Relaxed structures from a DFT study of an O vacancy holding one H in amorphous Ga-Zn oxide (Ga:Zn = 5:1)

They can include metastable forms and reference structures, such as a clean host or a free molecule. Learned potentials proposed many of the starting structures, and made any amorphous part.

A periodic cell (Ga60HO101Zn12, charge +1), relaxed in r2SCAN:
174
Lattice="12.78 0 0 0 12.78 0 0 0 12.78" pbc="T T T"
O 12.115 0.026 0.004
Zn 9.492 3.815 0.077
O 12.352 5.257 0.137
Ga 1.269 5.991 0.205
Ga 9.993 8.649 0.273
O 6.625 5.31 0.519
O 2.076 4.363 0.558
O 10.784 10.345 0.625
O 4.833 2.983 0.676
Ga 7.226 9.293 0.656
O 8.111 2.462 0.777
O 8.371 7.807 0.802
O 0.682 9.374 0.805
O 10.942 2.663 0.903
Ga 0.088 3.415 0.928
O 2.258 12.453 0.965
O 9.579 5.269 1.426
Ga 7.994 6.153 1.449
Ga 7.875 12.478 1.386
Ga 0.541 0.104 1.472
Ga 6.405 2.361 1.473
Zn 4.051 0.161 1.597
Ga 4.553 7.713 1.609
Zn 5.035 4.662 1.705
O 7.715 10.697 1.834
O 1.417 6.702 1.929
O 10.96 8.198 1.863
O 6.332 0.592 2.069
O 0.814 1.865 2.133
O 6.16 8.445 2.054
Ga 1.474 8.552 2.195
O 9.32 0.344 2.305
Ga 9.633 2.196 2.263
Zn 10.814 6.378 2.333
O 3.298 8.926 2.263
Ga 11.654 9.962 2.297
O 4.329 6.166 2.478
O 12.719 4.321 2.628
O 12.307 11.875 2.634
O 6.065 3.488 2.883
O 3.845 1.738 3.205
Ga 1.496 5.321 3.177
O 7.328 6.185 3.18
O 4.506 11.831 3.151
O 0.309 9.233 3.436
O 8.753 3.378 3.462
Ga 8.475 10.46 3.494
O 10.278 10.669 3.493
Ga 10.772 12.54 3.546
O 11.003 1.715 3.583
Ga 2.074 1.872 3.56
Ga 6.723 7.907 3.806
Ga 12.271 2.972 3.886
O 2.893 4.336 3.88
Ga 5.905 0.01 3.976
Ga 7.17 4.524 3.996
O 8.402 8.718 4.086
Ga 3.788 9.066 4.083
O 10.699 6.562 4.291
Ga 4.825 2.823 4.418
O 7.432 11.732 4.432
O 1.773 0.242 4.502
Zn 4.227 5.873 4.47
O 5.525 9.324 4.544
Ga 3.297 11.995 4.533
O 3.142 7.469 4.691
O 6.343 1.659 4.799
O 1.036 2.731 4.829
O 2.659 10.306 4.823
O 0.875 5.635 4.903
Ga 9.476 3.598 5.13
O 5.519 4.489 5.059
Ga 9.834 8.003 5.061
Ga 0.879 9.797 5.09
O 11.266 3.91 5.225
Ga 11.902 5.644 5.32
O 10.369 12.504 5.42
O 6.26 7.196 5.514
O 8.191 4.843 5.588
Ga 2.115 4.153 5.697
O 4.576 12.687 5.653
O 11.184 8.947 5.892
O 0.083 11.225 5.859
O 3.642 2.693 6.019
Ga 0.807 0.094 6.138
O 9.015 2.197 6.217
O 1.068 8.337 6.232
Ga 7.552 11.466 6.255
Ga 5.636 8.861 6.415
Zn 10.928 10.864 6.401
Ga 7.206 1.707 6.459
O 3.276 5.502 6.51
Ga 2.633 7.276 6.545
Ga 10.419 1.045 6.649
Ga 7.468 6.248 6.55
O 8.922 7.441 6.613
O 8.936 10.357 6.626
O 12.309 1.335 6.824
Ga 3.884 1.082 6.92
O 6.071 10.616 6.958
Zn 4.928 4.455 7.057
O 11.803 6.248 7.056
Ga 12.27 8.035 7.087
O 3.978 8.494 7.112
O 7.189 0.101 7.35
O 2.24 0.181 7.329
O 1.213 4.061 7.324
O 6.131 2.789 7.419
Ga 8.51 8.925 7.686
Ga 0.027 2.765 7.931
O 6.321 5.716 7.918
O 6.769 8.383 7.96
O 11.708 11.39 8.287
O 9.889 0.914 8.404
O 11.179 3.58 8.417
Ga 5.752 11.715 8.449
O 4.512 0.453 8.62
Ga 11.208 5.407 8.585
O 2.08 7.507 8.58
O 1.783 10.314 8.635
Ga 3.259 9.061 8.736
O 12.034 8.574 8.79
Ga 2.756 11.948 8.869
O 4.345 3.901 9.049
Ga 2.377 4.103 8.962
O 9.662 6.346 9.05
Ga 5.984 7.15 9.048
Ga 0.035 10.204 9.128
O 4.216 10.737 9.118
O 1.359 2.514 9.197
Ga 6.223 3.114 9.2
O 9.143 9.358 9.321
Zn 9.663 2.642 9.355
Ga 11.007 12.653 9.389
O 7.992 3.77 9.46
Ga 1.492 6.25 9.805
Zn 10.464 8.079 9.844
O 4.579 8.057 9.861
O 12.336 5.884 9.98
O 6.919 11.408 9.985
Ga 8.462 5.416 10.104
O 12.156 0.973 10.272
H 4.373 4.52 10.353
O 2.072 12.63 10.445
O 6.896 6.417 10.546
Ga 8.605 10.645 10.532
O 6.244 1.952 10.606
Zn 4.45 1.181 10.656
Ga 1.231 1.528 10.746
O 10.177 11.682 10.764
O 12.751 10.22 11.014
O 9.729 2.065 11.239
O 2.959 2.215 11.286
O 4.354 4.852 11.356
O 9.738 5 11.378
Ga 4.474 8.919 11.495
Zn 7.881 1.596 11.606
Ga 11.316 5.944 11.582
O 1.467 7.182 11.57
O 2.855 9.768 11.585
O 10.871 7.729 11.685
Ga 6.121 11.671 11.677
Ga 5.702 5.993 11.912
Ga 1.163 9.049 11.89
Ga 11.389 1.598 11.964
Ga 11.504 11.238 12.034
Zn 2.77 11.718 12.03
O 0.252 2.519 12.085
O 8.531 9.7 12.07
O 4.601 12.565 12.114
O 5.799 9.931 12.307
Ga 3.431 3.52 12.402
O 7.593 12.566 12.366
O 4.647 7.406 12.567

A periodic cell (Ga60HO101Zn12, charge +1), relaxed in HSE06:
174
Lattice="12.78 0 0 0 12.78 0 0 0 12.78" pbc="T T T"
O 12.105 0.022 0.002
Zn 9.494 3.83 0.097
O 12.36 5.242 0.117
Ga 1.267 5.984 0.203
Ga 9.993 8.654 0.269
O 2.081 4.363 0.543
O 6.617 5.327 0.514
O 10.804 10.337 0.612
O 4.835 2.981 0.678
Ga 7.228 9.303 0.656
O 8.103 2.465 0.778
O 8.367 7.82 0.799
O 0.692 9.36 0.803
O 10.934 2.664 0.901
Ga 0.082 3.41 0.921
O 2.252 12.463 0.96
O 9.559 5.291 1.435
Ga 7.977 6.171 1.446
Ga 7.867 12.481 1.387
Ga 0.533 0.106 1.463
Ga 6.403 2.357 1.479
Ga 4.559 7.712 1.608
Zn 3.984 0.208 1.676
Zn 5.049 4.662 1.707
O 7.715 10.702 1.837
O 1.406 6.692 1.929
O 10.95 8.213 1.863
O 6.338 0.595 2.082
O 0.813 1.854 2.14
O 6.161 8.447 2.054
Ga 1.47 8.541 2.195
O 9.313 0.345 2.304
Ga 9.627 2.191 2.26
O 3.294 8.905 2.27
Ga 11.652 9.968 2.293
Zn 10.772 6.409 2.357
O 4.331 6.167 2.469
O 12.72 4.304 2.616
O 12.303 11.879 2.627
O 6.063 3.481 2.888
O 3.821 1.752 3.205
Ga 1.473 5.312 3.175
O 7.314 6.189 3.175
O 4.5 11.847 3.175
O 0.314 9.241 3.43
O 8.744 3.373 3.455
Ga 8.478 10.461 3.489
O 10.274 10.679 3.48
Ga 10.771 12.543 3.54
O 10.999 1.716 3.572
Ga 2.053 1.866 3.578
Ga 6.723 7.915 3.807
Ga 12.258 2.975 3.88
O 2.871 4.341 3.882
Ga 5.915 0.002 3.979
Ga 7.159 4.53 3.991
O 8.402 8.724 4.092
Ga 3.781 9.056 4.085
O 10.688 6.577 4.308
Ga 4.824 2.812 4.43
O 7.433 11.721 4.437
O 1.784 0.244 4.532
Zn 4.201 5.859 4.455
O 5.514 9.315 4.544
Ga 3.301 11.988 4.563
O 3.141 7.467 4.701
O 6.333 1.647 4.805
O 1.019 2.74 4.825
O 2.659 10.3 4.817
O 0.849 5.624 4.895
O 5.509 4.485 5.05
Ga 9.458 3.592 5.121
Ga 9.823 8.01 5.083
Ga 0.882 9.789 5.089
O 11.243 3.917 5.204
Ga 11.884 5.643 5.324
O 10.394 12.507 5.417
O 6.274 7.209 5.514
O 8.182 4.845 5.577
Ga 2.103 4.16 5.693
O 4.578 12.681 5.669
O 11.18 8.945 5.901
O 0.098 11.215 5.869
O 3.643 2.678 6.015
Ga 0.808 0.083 6.159
O 9.016 2.187 6.203
O 1.066 8.331 6.23
Ga 7.554 11.457 6.257
Ga 5.635 8.859 6.413
Zn 10.935 10.864 6.407
Ga 7.206 1.7 6.459
O 3.265 5.501 6.505
Ga 7.464 6.247 6.545
Ga 10.427 1.048 6.643
Ga 2.638 7.278 6.552
O 8.914 7.44 6.625
O 8.935 10.352 6.635
O 12.317 1.335 6.829
Ga 3.88 1.074 6.923
O 6.08 10.609 6.961
Zn 4.923 4.457 7.054
O 11.801 6.249 7.055
Ga 12.271 8.034 7.085
O 3.98 8.495 7.111
O 7.194 0.095 7.34
O 2.243 0.174 7.342
O 1.227 4.044 7.326
O 6.152 2.798 7.414
Ga 8.502 8.926 7.692
Ga 0.035 2.763 7.936
O 6.317 5.727 7.91
O 6.766 8.385 7.961
O 11.72 11.392 8.296
O 9.905 0.917 8.395
O 11.194 3.587 8.418
Ga 5.753 11.71 8.446
O 4.522 0.448 8.612
Ga 11.22 5.408 8.587
O 2.094 7.509 8.582
O 1.79 10.31 8.649
Ga 3.265 9.063 8.732
O 12.039 8.581 8.781
Ga 2.758 11.943 8.878
O 4.351 3.902 9.04
Ga 2.387 4.101 8.961
Ga 5.989 7.153 9.046
O 9.677 6.337 9.059
Ga 0.042 10.203 9.132
O 4.217 10.737 9.106
O 1.354 2.524 9.207
Ga 6.238 3.129 9.188
O 9.139 9.345 9.325
Zn 9.675 2.645 9.354
O 8.004 3.783 9.446
Ga 11.012 12.656 9.387
Ga 1.499 6.255 9.808
Zn 10.475 8.075 9.84
O 4.59 8.064 9.861
O 12.339 5.891 9.981
O 6.933 11.401 9.976
Ga 8.472 5.416 10.107
O 12.158 0.969 10.276
H 4.377 4.526 10.368
O 2.063 12.629 10.442
O 6.896 6.407 10.538
Ga 8.614 10.637 10.528
Zn 4.468 1.194 10.64
O 6.257 1.98 10.596
Ga 1.236 1.528 10.745
O 10.186 11.671 10.751
O 12.758 10.21 11.015
O 9.734 2.054 11.232
O 2.966 2.217 11.278
O 4.362 4.848 11.358
O 9.738 5 11.384
Ga 4.48 8.922 11.494
Zn 7.884 1.597 11.61
Ga 11.316 5.942 11.577
O 1.467 7.18 11.575
O 2.865 9.767 11.594
O 10.857 7.718 11.688
Ga 6.133 11.664 11.661
Ga 5.702 6 11.904
Ga 1.176 9.05 11.893
Ga 11.389 1.593 11.96
Ga 11.51 11.236 12.023
Zn 2.796 11.731 12.025
O 4.614 12.555 12.041
O 0.256 2.496 12.097
O 8.537 9.712 12.076
O 5.812 9.927 12.296
Ga 3.434 3.512 12.4
O 7.585 12.569 12.372
O 4.657 7.412 12.566

A periodic cell (Ga60HO101Zn12, charge +1), relaxed in r2SCAN:
174
Lattice="12.78 0 0 0 12.78 0 0 0 12.78" pbc="T T T"
Zn 9.419 3.807 0.046
O 11.962 0.017 0.119
O 4.133 5.03 0.08
O 12.346 5.249 0.151
Ga 1.279 5.936 0.228
Ga 10.104 8.588 0.281
O 6.735 5.396 0.364
O 4.641 2.182 0.482
Ga 7.328 9.317 0.543
O 10.799 10.293 0.631
O 8.055 2.483 0.708
O 1.795 4.181 0.751
O 2.179 12.654 0.84
O 10.903 2.672 0.895
O 8.504 7.884 0.894
Ga 0.006 3.402 0.966
O 0.713 9.512 0.976
O 9.668 5.299 1.308
Ga 8.08 6.181 1.337
Ga 7.927 12.497 1.324
Ga 6.326 2.345 1.375
Ga 0.479 0.123 1.493
Zn 3.964 0.48 1.494
Ga 4.628 7.921 1.549
Zn 5.187 5.071 1.695
O 7.857 10.715 1.707
O 11.15 8.106 1.81
O 1.492 6.676 1.93
O 6.254 8.62 1.961
O 6.479 0.631 2.082
O 9.395 0.338 2.236
O 0.685 1.888 2.213
Ga 9.633 2.186 2.264
Zn 10.921 6.293 2.335
Ga 1.477 8.512 2.289
O 3.278 8.973 2.26
Ga 11.71 9.915 2.301
O 5.939 3.582 2.668
O 12.568 4.394 2.701
O 12.331 11.84 2.68
O 4.826 6.589 2.788
O 4.446 11.965 2.914
O 3.743 1.846 3.145
O 7.471 6.154 3.096
Ga 1.41 5.312 3.222
O 8.714 3.37 3.413
Ga 8.461 10.375 3.401
O 0.286 9.14 3.535
O 10.279 10.598 3.477
Ga 10.755 12.491 3.524
O 10.957 1.72 3.634
Ga 2.001 1.905 3.588
Ga 6.626 7.793 3.677
Ga 5.903 0.006 3.84
Ga 12.218 2.985 3.929
O 2.89 4.432 3.857
Ga 7.148 4.511 3.889
O 8.333 8.667 4.07
Ga 3.748 9.017 4.091
Ga 4.79 2.852 4.328
O 10.712 6.578 4.297
O 7.401 11.682 4.308
Ga 3.272 11.992 4.317
O 1.749 0.254 4.468
Zn 4.197 5.939 4.527
O 5.485 9.259 4.493
O 6.312 1.686 4.689
O 2.933 7.496 4.663
O 2.65 10.334 4.763
O 1.015 2.807 4.86
O 5.527 4.463 4.963
O 0.854 5.616 4.986
Ga 9.763 7.973 5.047
Ga 9.433 3.601 5.099
Ga 0.911 9.784 5.131
O 11.22 3.92 5.286
Ga 11.868 5.652 5.354
O 10.358 12.462 5.392
O 4.581 12.636 5.441
O 8.145 4.828 5.525
O 6.21 7.134 5.464
Ga 2.166 4.173 5.727
O 3.648 2.659 5.938
O 0.057 11.196 5.865
O 11.09 8.886 6.024
Ga 0.813 0.049 6.112
Ga 7.507 11.42 6.123
O 9.016 2.167 6.152
Ga 7.196 1.69 6.343
O 3.336 5.543 6.439
O 1.052 8.397 6.372
Ga 5.633 8.81 6.367
Zn 10.887 10.831 6.371
Ga 7.413 6.204 6.522
Ga 2.604 7.282 6.545
O 8.891 10.322 6.531
Ga 10.418 1.033 6.584
O 8.888 7.368 6.596
Ga 3.9 0.986 6.734
O 12.316 1.319 6.752
O 6.046 10.586 6.881
Zn 4.972 4.441 6.987
O 3.935 8.528 7.047
O 11.898 6.218 7.121
Ga 12.233 8.032 7.143
O 7.2 0.075 7.213
O 2.248 0.157 7.276
O 6.258 2.84 7.338
O 1.474 3.921 7.48
Ga 8.473 8.896 7.603
Ga 0.06 2.745 7.843
O 6.318 5.688 7.938
O 6.748 8.347 7.912
O 11.697 11.242 8.32
O 4.54 0.413 8.399
O 9.948 0.894 8.359
O 11.237 3.531 8.389
Ga 5.793 11.728 8.355
Ga 11.232 5.336 8.601
O 2.207 7.418 8.65
Ga 3.368 9.1 8.719
O 1.867 10.334 8.716
O 4.386 3.738 8.836
Ga 2.884 12.03 8.876
Ga 2.682 3.31 8.984
O 9.758 6.331 9.039
O 12.313 8.396 9
Ga 6.278 3.133 9.124
Ga 6.073 7.12 9.134
O 4.293 10.764 9.135
O 1.234 2.24 9.184
O 9.256 9.385 9.165
Ga 0.13 10.231 9.214
Zn 9.658 2.623 9.313
O 8.045 3.797 9.401
Ga 10.994 12.58 9.357
Ga 0.862 7.088 9.783
O 4.65 8.146 9.818
Zn 10.356 8.05 9.877
O 6.999 11.426 9.869
O 12.406 5.741 10.018
Ga 8.473 5.454 10.088
O 12.143 0.761 10.376
H 5.017 5.423 10.43
Ga 8.62 10.592 10.432
O 2.161 12.678 10.469
O 6.284 2.035 10.58
O 7.18 6.667 10.553
O 10.15 11.648 10.738
Ga 1.146 1.414 10.82
O 2.921 2.616 11.072
O 12.778 10.262 11.091
Zn 4.559 1.486 11.188
O 9.738 2.032 11.186
O 9.787 4.896 11.29
Ga 4.545 8.982 11.451
Ga 6.177 11.692 11.548
Zn 7.899 1.613 11.573
Ga 11.283 5.877 11.622
O 1.305 7.307 11.646
O 10.926 7.676 11.646
O 2.893 9.791 11.667
Ga 5.518 5.904 11.828
O 8.611 9.596 11.93
Ga 11.333 1.551 11.985
Ga 11.436 11.257 12.045
Zn 2.829 11.72 12.044
O 4.627 12.51 11.957
O 0.215 2.434 12.106
Ga 1.198 9.183 12.073
O 5.898 9.98 12.208
O 7.614 12.588 12.303
O 4.707 7.519 12.547
Ga 3.302 3.444 12.709

A periodic cell (Ga60HO101Zn12, charge +1), relaxed in HSE06:
174
Lattice="12.78 0 0 0 12.78 0 0 0 12.78" pbc="T T T"
O 11.959 0.018 0.117
Zn 9.418 3.825 0.075
O 4.162 5.009 0.057
O 12.338 5.237 0.135
Ga 1.252 5.942 0.231
Ga 10.098 8.604 0.273
O 6.737 5.424 0.351
O 4.633 2.179 0.487
Ga 7.324 9.328 0.554
O 10.814 10.297 0.617
O 8.045 2.487 0.702
O 1.798 4.194 0.711
O 2.176 12.641 0.841
O 10.9 2.675 0.895
O 8.503 7.902 0.899
Ga 0.018 3.398 0.961
O 0.717 9.501 0.974
O 9.647 5.322 1.327
Ga 8.064 6.205 1.334
Ga 7.926 12.499 1.329
Ga 6.323 2.337 1.38
Ga 0.479 0.124 1.485
Zn 3.936 0.5 1.515
Ga 4.629 7.919 1.556
Zn 5.199 5.069 1.681
O 7.851 10.721 1.717
O 11.141 8.132 1.806
O 1.471 6.672 1.933
O 6.253 8.616 1.969
O 6.487 0.631 2.092
O 9.393 0.343 2.239
O 0.701 1.879 2.207
Ga 9.639 2.183 2.267
Ga 1.471 8.509 2.289
O 3.272 8.955 2.268
Ga 11.71 9.927 2.294
Zn 10.863 6.346 2.358
O 5.945 3.58 2.662
O 12.59 4.37 2.69
O 12.327 11.846 2.671
O 4.814 6.578 2.777
O 4.443 11.981 2.921
O 7.455 6.159 3.091
O 3.735 1.857 3.156
Ga 1.398 5.31 3.226
O 8.71 3.364 3.409
Ga 8.464 10.377 3.404
O 0.291 9.153 3.531
O 10.276 10.61 3.464
Ga 10.757 12.494 3.519
O 10.966 1.721 3.624
Ga 1.994 1.901 3.597
Ga 6.631 7.801 3.686
Ga 5.906 0 3.842
Ga 12.217 2.991 3.927
O 2.871 4.434 3.864
Ga 7.141 4.514 3.881
O 8.339 8.673 4.078
Ga 3.744 9.008 4.093
Ga 4.794 2.84 4.341
O 10.707 6.599 4.315
O 7.398 11.673 4.316
Ga 3.275 11.989 4.324
O 1.758 0.253 4.481
Zn 4.184 5.925 4.513
O 5.476 9.249 4.5
O 6.308 1.673 4.696
O 2.937 7.492 4.67
O 2.652 10.331 4.753
O 1.008 2.807 4.859
O 5.524 4.456 4.955
O 0.835 5.606 4.983
Ga 9.419 3.596 5.092
Ga 9.754 7.984 5.075
Ga 0.918 9.781 5.13
O 11.202 3.93 5.261
Ga 11.856 5.653 5.355
O 10.385 12.464 5.391
O 4.58 12.628 5.444
O 8.141 4.832 5.512
O 6.219 7.141 5.463
Ga 2.162 4.171 5.728
O 3.654 2.646 5.94
O 0.075 11.188 5.878
O 11.089 8.885 6.042
Ga 0.818 0.043 6.12
O 9.021 2.157 6.137
Ga 7.506 11.41 6.127
Ga 7.2 1.68 6.343
O 3.327 5.541 6.436
O 1.055 8.389 6.364
Ga 5.628 8.804 6.371
Zn 10.894 10.831 6.378
Ga 7.408 6.202 6.519
Ga 2.611 7.28 6.544
O 8.886 10.313 6.538
Ga 10.43 1.036 6.577
O 8.877 7.37 6.61
Ga 3.899 0.974 6.732
O 12.327 1.32 6.754
O 6.057 10.574 6.891
Zn 4.968 4.436 6.989
O 3.932 8.526 7.05
O 11.894 6.222 7.118
Ga 12.244 8.03 7.143
O 7.203 0.067 7.206
O 2.25 0.156 7.283
O 6.274 2.836 7.336
O 1.495 3.899 7.482
Ga 8.454 8.897 7.614
Ga 0.075 2.741 7.844
O 6.313 5.689 7.928
O 6.737 8.335 7.914
O 9.966 0.897 8.349
O 11.7 11.241 8.33
O 4.544 0.402 8.389
O 11.258 3.537 8.385
Ga 5.791 11.72 8.357
Ga 11.249 5.336 8.599
O 2.204 7.425 8.656
Ga 3.368 9.1 8.719
O 1.868 10.333 8.724
O 4.396 3.728 8.839
Ga 2.888 12.027 8.875
Ga 2.697 3.298 9.005
O 9.776 6.316 9.049
O 12.321 8.398 8.996
Ga 6.292 3.131 9.116
Ga 6.063 7.107 9.137
O 4.288 10.763 9.122
O 1.23 2.253 9.198
O 9.239 9.372 9.174
Ga 0.135 10.232 9.217
Zn 9.673 2.626 9.311
O 8.056 3.8 9.387
Ga 10.991 12.58 9.356
Ga 0.865 7.096 9.79
O 4.653 8.159 9.82
Zn 10.363 8.043 9.866
O 7.001 11.418 9.872
O 12.409 5.752 10.018
Ga 8.482 5.446 10.086
O 12.142 0.745 10.383
H 4.992 5.496 10.403
Ga 8.62 10.585 10.434
O 7.186 6.651 10.537
O 2.16 12.68 10.461
O 6.299 2.051 10.578
O 10.151 11.638 10.728
Ga 1.135 1.401 10.811
O 2.936 2.623 11.054
O 0.001 10.262 11.091
Zn 4.581 1.493 11.192
O 9.749 2.018 11.177
O 9.781 4.895 11.302
Ga 4.541 8.98 11.456
Ga 6.185 11.684 11.55
Zn 7.908 1.612 11.581
Ga 11.275 5.879 11.616
O 10.906 7.671 11.647
O 1.294 7.312 11.65
O 2.894 9.792 11.672
Ga 5.513 5.92 11.823
O 8.607 9.611 11.942
O 4.637 12.507 11.922
Ga 11.334 1.552 11.989
Ga 11.44 11.265 12.035
Zn 2.844 11.729 12.037
O 0.222 2.413 12.113
Ga 1.202 9.189 12.074
O 5.898 9.976 12.209
O 7.609 12.587 12.312
O 4.695 7.523 12.556
Ga 3.305 3.447 12.687
